Relaxed point defects in SiO2 (P6222)

Each is one defect in a periodic cell, named by the atoms that it adds and removes. Nearby atoms may have rearranged, and its site needn't be the most stable one. Unless it was free, the lattice is the bulk crystal's, which may come from another functional.

Cu in place of one Si atom (CuO48Si23, charge -2, atomic moments summing to 1 μB), loosely relaxed in r2SCAN:
72
Lattice="-5.0597 -8.7637 0 -10.1195 0 0 0 0 -11.0805" pbc="T T T"
Cu -12.343 -8.762 -11.079
Si -7.627 -8.761 -11.078
Si -4.949 -4.647 -10.961
O -6.513 -1.661 -10.606
O -3.973 -5.777 -10.36
O -9.144 -5.22 -10.355
O -8.562 -7.787 -10.197
O -11.034 -3.42 -10.153
O -1.606 -0.863 -10.112
O -5.76 -3.988 -9.722
O -13.29 -8.248 -9.46
Si -8.975 -6.476 -9.346
Si -6.33 -2.496 -9.298
Si -1.293 -2.168 -9.211
Si -13.879 -6.836 -9.117
O -10.329 -6.754 -8.512
O -5.249 -6.959 -8.418
O -7.691 -2.688 -8.4
O -2.635 -2.547 -8.391
O -7.787 -6.186 -8.269
O -5.211 -1.893 -8.242
O -10.216 -1.843 -8.176
O -12.893 -6.091 -8.013
Si -11.455 -6.457 -7.383
Si -6.436 -6.529 -7.439
Si -3.871 -2.185 -7.41
Si -8.824 -2.142 -7.399
O -6.018 -5.225 -6.575
O -3.51 -0.854 -6.558
O -8.366 -0.826 -6.575
O -10.988 -5.15 -6.548
O -11.55 -7.731 -6.369
O -6.729 -7.749 -6.398
O -4.076 -3.424 -6.393
O -9.119 -3.305 -6.296
Si -5.013 -4.452 -5.574
Si -7.656 -8.757 -5.543
Si -10.091 -4.316 -5.501
Si -7.421 -0.012 -5.545
O -4.062 -5.495 -4.797
O -9.174 -5.335 -4.652
O -6.483 -1.06 -4.732
O -1.68 -0.986 -4.659
O -8.607 -7.906 -4.553
O -13.407 -7.959 -4.501
O -5.902 -3.632 -4.51
O -11.092 -3.509 -4.524
Si -13.858 -6.637 -3.683
Si -8.927 -6.589 -3.665
Si -6.386 -2.318 -3.697
Si -1.379 -2.218 -3.636
O -7.829 -2.683 -3.076
O -5.109 -6.933 -2.87
O -10.228 -6.899 -2.781
O -2.721 -2.567 -2.794
O -7.65 -6.236 -2.736
O -12.704 -6.071 -2.718
O -10.298 -1.804 -2.665
O -5.269 -2 -2.566
Si -8.807 -1.931 -1.97
Si -6.334 -6.602 -1.873
Si -11.374 -6.266 -1.774
Si -3.919 -2.28 -1.725
O -8.203 -0.524 -1.63
O -10.802 -4.772 -1.36
O -6.667 -7.9 -0.969
O -5.986 -5.339 -0.931
O -3.511 -0.969 -0.871
O -4.091 -3.542 -0.721
O -9.017 -2.983 -0.72
O -11.61 -7.078 -0.459
Si -9.996 -4.112 -0.119

Cu in place of one Si atom (CuO48Si23, atomic moments summing to 2.7 μB), relaxed in r2SCAN:
72
Lattice="-5.0597 -8.7637 0 -10.1195 0 0 0 0 -11.0805" pbc="T T T"
Si -4.957 -4.505 -11.072
Si -2.467 -0.002 -11.078
O -6.413 -1.375 -10.52
O -3.987 -5.603 -10.373
O -9.096 -5.36 -10.315
O -1.525 -0.989 -10.215
O -8.445 -7.903 -10.065
O -10.967 -3.535 -10.02
O -5.848 -3.802 -9.904
O -13.587 -8.173 -9.73
Si -8.919 -6.584 -9.266
Si -13.975 -6.689 -9.172
Si -6.335 -2.395 -9.247
Si -1.301 -2.221 -9.195
O -10.323 -6.895 -8.523
O -7.763 -2.551 -8.501
O -5.282 -6.857 -8.432
O -2.685 -2.56 -8.426
O -5.237 -1.889 -8.168
O -12.85 -6.205 -8.111
O -7.812 -6.183 -8.146
O -10.28 -1.823 -8.117
Si -11.421 -6.491 -7.404
Si -6.427 -6.473 -7.359
Si -8.865 -2.112 -7.389
Si -3.846 -2.143 -7.378
O -10.953 -5.136 -6.658
O -5.961 -5.15 -6.554
O -8.379 -0.777 -6.614
O -3.428 -0.776 -6.625
O -11.57 -7.695 -6.326
O -6.627 -7.696 -6.316
O -9.067 -3.309 -6.311
O -4.047 -3.332 -6.3
Si -10.046 -4.362 -5.565
Si -7.568 -8.762 -5.544
Si -4.972 -4.4 -5.513
Si -7.44 -0.002 -5.543
O -4.003 -5.466 -4.773
O -9.132 -5.429 -4.764
O -6.499 -1.076 -4.775
O -1.579 -1.057 -4.748
O -13.419 -7.992 -4.455
O -8.516 -7.99 -4.484
O -11.034 -3.602 -4.531
O -5.876 -3.628 -4.415
Si -13.909 -6.654 -3.688
Si -8.911 -6.63 -3.706
Si -6.357 -2.268 -3.685
Si -1.377 -2.286 -3.713
O -7.794 -2.543 -2.989
O -10.281 -6.899 -2.888
O -5.195 -6.944 -2.944
O -2.759 -2.576 -2.921
O -7.727 -6.222 -2.682
O -12.8 -6.202 -2.59
O -10.345 -1.91 -2.643
O -5.271 -1.857 -2.556
Si -6.357 -6.552 -1.888
Si -8.914 -2.079 -1.915
Si -11.385 -6.372 -1.826
Si -3.872 -2.176 -1.806
O -8.535 -0.603 -1.328
O -10.891 -4.967 -1.173
O -5.932 -5.231 -1.058
O -3.405 -0.86 -0.998
O -6.587 -7.786 -0.872
O -4.057 -3.406 -0.764
O -9.03 -3.172 -0.72
O -11.49 -7.372 -0.539
Si -9.997 -4.263 -0.007
Cu -7.47 -0.002 0.001

Cr in place of one Si atom (CrO48Si23, charge +2), loosely relaxed in r2SCAN:
72
Lattice="-5.0597 -8.7637 0 -10.1195 0 0 0 0 -11.0805" pbc="T T T"
Cr -7.588 -0.004 -11.074
Si -2.529 -0.001 -11.079
Si -10.119 -4.378 -11.04
O -8.551 -7.854 -10.168
O -9.172 -5.304 -10.155
O -4.098 -5.306 -10.193
O -11.068 -3.457 -10.151
O -6.008 -3.491 -10.172
O -6.614 -0.955 -10.155
O -1.566 -0.905 -10.163
O -13.616 -7.844 -10.122
Si -8.849 -6.585 -9.233
Si -1.269 -2.176 -9.229
Si -3.822 -6.462 -9.143
Si -6.294 -2.315 -9.148
O -10.123 -6.963 -8.328
O -5.065 -6.923 -8.285
O -12.613 -6.213 -8.33
O -7.591 -6.205 -8.313
O -7.626 -2.553 -8.334
O -2.529 -2.555 -8.31
O -10.114 -1.799 -8.323
O -5.055 -1.839 -8.291
Si -11.352 -6.583 -7.371
Si -6.355 -6.563 -7.358
Si -8.883 -2.181 -7.37
Si -3.768 -2.198 -7.36
O -11.701 -7.858 -6.471
O -6.64 -7.848 -6.452
O -11.062 -5.298 -6.466
O -6.021 -5.273 -6.468
O -9.176 -3.466 -6.465
O -4.103 -3.487 -6.469
O -8.53 -0.909 -6.469
O -3.486 -0.912 -6.455
Si -10.12 -4.382 -5.543
Si -5.061 -4.381 -5.537
Si -7.586 0 -5.541
Si -2.533 0.001 -5.539
O -13.593 -7.858 -4.614
O -8.551 -7.856 -4.623
O -9.171 -5.284 -4.61
O -4.124 -5.304 -4.616
O -11.071 -3.481 -4.611
O -5.997 -3.459 -4.615
O -6.64 -0.903 -4.609
O -1.578 -0.911 -4.625
Si -8.837 -6.572 -3.717
Si -3.831 -6.588 -3.711
Si -6.287 -2.176 -3.708
Si -1.287 -2.194 -3.718
O -5.063 -6.969 -2.76
O -10.124 -6.932 -2.785
O -7.598 -6.213 -2.766
O -2.521 -2.554 -2.762
O -10.117 -1.832 -2.792
O -5.055 -1.799 -2.754
O -12.694 -6.215 -2.747
O -7.546 -2.547 -2.746
Si -6.335 -6.59 -1.852
Si -11.364 -6.451 -1.931
Si -8.877 -2.306 -1.935
Si -3.784 -2.18 -1.847
O -6.627 -7.86 -0.915
O -11.69 -7.805 -0.915
O -11.079 -5.275 -0.909
O -6.014 -5.304 -0.936
O -9.159 -3.474 -0.901
O -4.106 -3.467 -0.931
O -8.552 -0.94 -0.933
O -3.493 -0.912 -0.906
Si -5.057 -4.391 -0.047

Cr in place of one Si atom (CrO48Si23, atomic moments summing to 1.8 μB), loosely relaxed in r2SCAN:
72
Lattice="-5.0597 -8.7637 0 -10.1195 0 0 0 0 -11.0805" pbc="T T T"
Si -7.588 -8.763 -11.078
Cr -7.587 -0.009 -11.074
O -8.523 -7.845 -10.154
O -9.203 -5.314 -10.163
O -4.059 -5.284 -10.177
O -11.041 -3.441 -10.158
O -6.024 -3.557 -10.122
O -6.49 -0.976 -10.123
O -1.594 -0.906 -10.142
O -13.721 -7.87 -10.037
Si -8.879 -6.583 -9.234
Si -3.822 -6.522 -9.18
Si -6.289 -2.275 -9.191
Si -11.362 -2.174 -9.227
O -10.157 -6.987 -8.351
O -5.097 -6.806 -8.255
O -12.659 -6.184 -8.277
O -7.656 -6.185 -8.267
O -7.585 -2.579 -8.296
O -2.472 -2.572 -8.268
O -5.03 -1.946 -8.256
O -10.087 -1.777 -8.337
Si -11.382 -6.592 -7.393
Si -8.85 -2.171 -7.394
Si -6.382 -6.515 -7.345
Si -3.745 -2.24 -7.346
O -11.692 -7.859 -6.461
O -6.651 -7.827 -6.45
O -11.022 -5.328 -6.478
O -9.205 -3.431 -6.471
O -8.53 -0.904 -6.465
O -3.476 -0.928 -6.455
O -6.088 -5.234 -6.419
O -4.04 -3.522 -6.421
Si -10.119 -4.378 -5.559
Si -7.595 -8.76 -5.541
Si -5.061 -4.38 -5.52
Si -7.583 0.001 -5.54
O -9.107 -5.242 -4.653
O -11.142 -3.517 -4.664
O -13.594 -7.86 -4.618
O -8.543 -7.834 -4.63
O -4.159 -5.336 -4.606
O -5.959 -3.426 -4.601
O -6.635 -0.901 -4.614
O -1.591 -0.927 -4.629
Si -13.915 -6.595 -3.687
Si -8.812 -6.527 -3.731
Si -6.322 -2.167 -3.682
Si -1.319 -2.238 -3.736
O -10.094 -6.823 -2.818
O -12.647 -6.183 -2.792
O -7.536 -6.2 -2.812
O -7.596 -2.575 -2.794
O -2.59 -2.57 -2.81
O -10.152 -1.945 -2.829
O -5.028 -6.993 -2.74
O -5.094 -1.774 -2.727
Si -6.305 -6.592 -1.853
Si -11.359 -6.499 -1.89
Si -8.885 -2.25 -1.898
Si -3.816 -2.178 -1.844
O -11.575 -7.806 -0.973
O -8.676 -0.923 -1.006
O -6.648 -7.857 -0.93
O -5.984 -5.318 -0.931
O -11.103 -5.227 -0.943
O -9.133 -3.508 -0.93
O -4.137 -3.45 -0.917
O -3.464 -0.915 -0.922
Si -10.12 -4.373 -0.002
Si -5.05 -4.401 -0.003

Cr in place of one Si atom (CrO48Si23, charge -2, atomic moments summing to 3.4 μB), loosely relaxed in r2SCAN:
72
Lattice="-5.0597 -8.7637 0 -10.1195 0 0 0 0 -11.0805" pbc="T T T"
Cr -7.335 -0.001 -11.075
Si -4.938 -4.506 -11.033
O -3.985 -5.635 -10.368
O -9.111 -5.358 -10.321
O -1.647 -1.05 -10.257
O -5.992 -1.127 -10.131
O -8.473 -7.92 -10.002
O -11.002 -3.569 -10.025
O -5.816 -3.786 -9.879
O -13.661 -8.247 -9.615
Si -8.967 -6.575 -9.26
Si -14.007 -6.783 -9.177
Si -6.219 -2.344 -9.18
Si -1.332 -2.24 -9.22
O -7.742 -2.511 -8.571
O -10.377 -6.871 -8.528
O -5.364 -6.762 -8.476
O -2.669 -2.597 -8.364
O -10.286 -1.766 -8.208
O -12.918 -6.195 -8.07
O -7.886 -6.157 -8.104
O -5.273 -2.18 -7.849
Si -8.854 -2.048 -7.504
Si -11.482 -6.495 -7.404
Si -6.462 -6.441 -7.369
Si -3.798 -2.265 -7.246
O -10.955 -5.164 -6.64
O -8.404 -0.759 -6.628
O -5.963 -5.161 -6.504
O -3.418 -0.854 -6.541
O -6.624 -7.727 -6.38
O -9.115 -3.252 -6.441
O -11.594 -7.7 -6.315
O -3.875 -3.454 -6.141
Si -10.009 -4.321 -5.637
Si -7.545 -8.757 -5.539
Si -7.471 -0.009 -5.539
Si -4.962 -4.443 -5.445
O -8.92 -5.292 -4.919
O -6.536 -1.086 -4.767
O -4.072 -5.534 -4.667
O -1.569 -1.026 -4.699
O -11.012 -3.583 -4.595
O -8.471 -7.893 -4.536
O -13.456 -8.017 -4.447
O -5.906 -3.621 -4.421
Si -8.854 -6.488 -3.822
Si -6.422 -2.28 -3.666
Si -1.399 -2.316 -3.717
Si -13.92 -6.721 -3.589
O -10.333 -6.573 -3.233
O -7.855 -2.565 -2.987
O -2.819 -2.615 -2.981
O -5.229 -7.003 -2.878
O -7.732 -6.171 -2.692
O -10.423 -1.998 -2.609
O -5.309 -1.903 -2.552
O -12.809 -6.238 -2.529
Si -6.384 -6.529 -1.852
Si -11.292 -6.419 -1.91
Si -8.955 -1.98 -1.891
Si -3.897 -2.194 -1.822
O -8.62 -0.519 -1.436
O -10.895 -4.983 -1.197
O -5.923 -5.2 -1.054
O -3.403 -0.841 -1.091
O -11.074 -7.646 -0.971
O -6.687 -7.72 -0.81
O -4.034 -3.408 -0.755
O -9.064 -3.134 -0.709
Si -10.016 -4.263 -0.045
Si -2.556 -0.001 0

Cr in place of one Si atom (CrO48Si23, charge -1, atomic moments summing to 2.7 μB), loosely relaxed in r2SCAN:
72
Lattice="-5.0597 -8.7637 0 -10.1195 0 0 0 0 -11.0805" pbc="T T T"
Si -4.951 -4.455 -11.052
Cr -7.386 -0.063 -11.056
Si -2.528 -0.004 -11.079
O -3.928 -5.486 -10.355
O -9.129 -5.426 -10.332
O -6.129 -1.262 -10.332
O -1.612 -1.065 -10.282
O -8.48 -7.968 -9.996
O -10.953 -3.564 -10.035
O -13.626 -8.056 -9.877
O -5.865 -3.82 -9.877
Si -8.95 -6.616 -9.251
Si -3.854 -6.656 -9.224
Si -6.228 -2.377 -9.212
Si -11.409 -2.243 -9.231
O -10.344 -6.915 -8.49
O -5.293 -6.758 -8.478
O -7.697 -2.507 -8.507
O -2.606 -2.596 -8.355
O -10.225 -1.76 -8.245
O -12.867 -6.192 -8.112
O -7.839 -6.179 -8.144
O -5.187 -2.041 -8.01
Si -8.848 -2.077 -7.462
Si -11.458 -6.494 -7.396
Si -6.432 -6.47 -7.39
Si -3.773 -2.248 -7.288
O -10.959 -5.163 -6.631
O -8.425 -0.763 -6.622
O -6 -5.196 -6.488
O -3.393 -0.891 -6.498
O -6.601 -7.768 -6.427
O -9.118 -3.284 -6.415
O -11.618 -7.693 -6.316
O -3.944 -3.477 -6.251
Si -10.058 -4.311 -5.6
Si -12.552 -8.762 -5.545
Si -7.53 -8.745 -5.534
Si -4.985 -4.441 -5.476
O -9.072 -5.287 -4.771
O -6.552 -1.063 -4.776
O -4.08 -5.501 -4.671
O -8.479 -7.857 -4.576
O -11.079 -3.522 -4.623
O -1.542 -0.949 -4.634
O -13.493 -8.01 -4.469
O -5.896 -3.589 -4.452
Si -8.88 -6.527 -3.748
Si -6.409 -2.26 -3.693
Si -1.395 -2.267 -3.698
Si -13.937 -6.705 -3.624
O -10.272 -6.785 -2.995
O -7.83 -2.565 -3
O -2.807 -2.566 -2.955
O -5.205 -7.014 -2.858
O -7.702 -6.179 -2.693
O -12.796 -6.248 -2.582
O -10.381 -2.007 -2.601
O -5.31 -1.834 -2.584
Si -8.928 -2.082 -1.887
Si -6.367 -6.533 -1.846
Si -11.361 -6.429 -1.835
Si -3.911 -2.137 -1.836
O -8.569 -0.662 -1.278
O -10.942 -5.001 -1.167
O -3.425 -0.793 -1.086
O -5.903 -5.209 -1.048
O -6.662 -7.714 -0.791
O -9.015 -3.26 -0.752
O -4.09 -3.335 -0.764
O -11.358 -7.556 -0.717
Si -10.01 -4.315 -0.04

Cr in place of one Si atom (CrO48Si23, charge +1, atomic moments summing to 0.9 μB), loosely relaxed in r2SCAN:
72
Lattice="-5.0597 -8.7637 0 -10.1195 0 0 0 0 -11.0805" pbc="T T T"
Si -7.584 -8.762 -11.064
Si -10.115 -4.355 -11.059
Cr -7.572 -0.007 -11.065
O -4.087 -5.377 -10.254
O -8.54 -7.839 -10.164
O -9.176 -5.288 -10.16
O -5.954 -3.509 -10.163
O -11.073 -3.457 -10.142
O -6.526 -0.937 -10.125
O -1.573 -0.899 -10.136
O -13.658 -7.94 -10.012
Si -8.846 -6.566 -9.237
Si -3.799 -6.519 -9.175
Si -6.305 -2.296 -9.185
Si -1.284 -2.182 -9.216
O -12.597 -6.191 -8.352
O -7.664 -2.574 -8.405
O -10.105 -6.963 -8.321
O -7.586 -6.181 -8.319
O -2.564 -2.569 -8.326
O -10.157 -1.8 -8.278
O -5.043 -6.836 -8.24
O -5.11 -1.909 -8.209
Si -11.353 -6.574 -7.391
Si -6.355 -6.53 -7.351
Si -8.869 -2.177 -7.399
Si -3.785 -2.228 -7.341
O -11.699 -7.83 -6.458
O -6.652 -7.839 -6.472
O -11.038 -5.287 -6.495
O -9.152 -3.45 -6.472
O -8.488 -0.909 -6.495
O -3.477 -0.931 -6.452
O -6.067 -5.252 -6.422
O -4.061 -3.518 -6.424
Si -10.11 -4.365 -5.567
Si -7.597 -8.755 -5.547
Si -5.057 -4.391 -5.511
Si -7.569 0 -5.541
O -11.108 -3.471 -4.676
O -13.577 -7.876 -4.594
O -8.557 -7.833 -4.646
O -9.143 -5.25 -4.636
O -4.134 -5.338 -4.604
O -5.971 -3.452 -4.585
O -6.622 -0.909 -4.614
O -1.581 -0.893 -4.619
Si -8.875 -6.552 -3.735
Si -3.849 -6.616 -3.684
Si -11.379 -2.195 -3.74
Si -6.262 -2.163 -3.684
O -10.208 -6.876 -2.884
O -10.046 -1.885 -2.882
O -5.14 -7.002 -2.815
O -4.991 -1.778 -2.785
O -12.769 -6.223 -2.671
O -7.665 -6.228 -2.732
O -7.487 -2.535 -2.695
O -2.466 -2.547 -2.743
Si -6.366 -6.59 -1.86
Si -11.398 -6.481 -1.903
Si -8.838 -2.236 -1.911
Si -3.75 -2.186 -1.848
O -6.015 -5.289 -0.977
O -4.091 -3.484 -0.957
O -8.612 -0.838 -1.022
O -11.603 -7.832 -0.946
O -6.631 -7.85 -0.899
O -11.054 -5.259 -0.935
O -9.16 -3.413 -0.882
O -3.469 -0.928 -0.89
Si -5.037 -4.413 -0.059
